Relaxed structures: Al0.5625Ga0.4375As/In0.25Al0.625Ga0.125As on GaAs(001)

Each layer is strained to the substrate's lattice, and an alloy is one quasirandom cell.

A superlattice of the two layers (Al26As48Ga15In7), relaxed in r2SCAN:
96
Lattice="7.9917 0 0 0 7.9917 0 0 0 34.6322" pbc="T T T"
Al 7.963 4.001 0.715
Al 4.026 7.986 0.726
Al 7.959 7.986 0.713
Ga 4.034 4.001 0.761
As 1.99 3.997 2.11
As 1.994 7.989 2.098
As 6.011 3.997 2.183
As 5.996 7.989 2.167
Al 1.997 1.997 3.527
Ga 1.997 5.992 3.532
Ga 5.996 1.997 3.579
Ga 5.996 5.993 3.581
As 0.015 1.994 4.967
As 3.982 1.994 4.964
As 0.012 5.998 4.971
As 3.985 5.998 4.968
Al 0.006 0.001 6.383
Al 3.992 0.001 6.383
Ga 0.005 3.997 6.376
Ga 3.992 3.997 6.375
As 1.998 0.001 7.795
As 5.996 0.002 7.787
As 1.998 3.995 7.799
As 5.995 3.992 7.792
Al 1.996 1.995 9.206
Al 5.999 1.993 9.212
Al 1.994 5.996 9.202
Ga 5.996 5.993 9.205
As 0.005 1.995 10.629
As 3.993 1.985 10.612
As 0.006 5.996 10.628
As 3.991 6.006 10.612
Al 3.991 -0.001 12.048
Al 0.01 3.997 12.037
Ga 3.993 3.997 12.002
Al 0.009 7.991 12.051
As 5.993 0.001 13.446
As 2.021 3.991 13.443
As 5.977 3.995 13.407
As 2.002 0.002 13.482
Ga 5.976 2.017 14.839
Ga 5.974 5.975 14.832
Al 2.027 2.014 14.888
Ga 2.024 5.974 14.882
As 7.973 2.093 16.223
As 7.969 5.907 16.219
As 4.027 1.998 16.321
As 4.026 5.992 16.312
In 7.941 0 17.739
Al 4.033 4 17.737
Ga 7.941 4.003 17.726
Al 4.045 7.987 17.739
As 1.989 3.998 19.053
As 2.096 7.99 19.144
As 5.988 4.004 19.24
As 5.896 7.985 19.331
In 2.008 2.022 20.721
Al 5.983 2.016 20.695
In 2.006 5.969 20.724
Ga 5.981 5.976 20.732
As 4.112 2.011 22.234
As 7.877 2 22.216
As 4.085 5.985 22.269
As 7.899 5.993 22.251
Al 4.043 0.019 23.645
Al 7.944 0.017 23.645
Al 4.039 3.981 23.644
Al 7.941 3.981 23.644
As 1.999 0.097 24.996
As 2.004 3.901 24.975
As 5.993 0 25.129
As 5.978 3.996 25.109
Al 2.017 2.013 26.517
Al 5.977 2.012 26.526
In 2.022 5.983 26.529
Al 5.975 5.98 26.526
As 7.982 2.087 27.896
As 4.01 1.995 27.984
As 7.883 5.907 27.991
As 4.113 5.998 28.08
Al 4.039 3.976 29.444
Ga 7.931 3.974 29.445
Al 4.05 0.021 29.457
In 7.926 0.027 29.467
As 1.99 3.989 30.751
As 2.095 0.003 30.852
As 5.981 3.966 30.966
As 5.884 0.02 31.071
In 2.014 2.026 32.432
In 2.008 5.961 32.418
Ga 5.973 5.965 32.425
Al 5.978 2.018 32.467
As 7.894 5.99 33.931
As 4.086 2.015 33.988
As 7.902 2 33.952
As 4.084 5.974 33.966
